Relaxed crystal structures

CsBi5S8 (C2/m), relaxed in r2SCAN+rVV10:
{"group": "C2/m", "cell": {"a": 20.573, "b": 4.043, "c": 9.906, "beta": 103.3}, "sites": [["Cs", "2a", 0, 0, 0], ["Bi", "2d", 0, 0.5, 0.5], ["Bi", "4i", 0.1563, 0, 0.4543], ["Bi", "4i", 0.2022, 0, 0.8431], ["S", "4i", 0.0751, 0, 0.657], ["S", "4i", 0.2698, 0, 0.3484], ["S", "4i", 0.3338, 0, 0.0015], ["S", "4i", 0.417, 0, 0.6932]]}
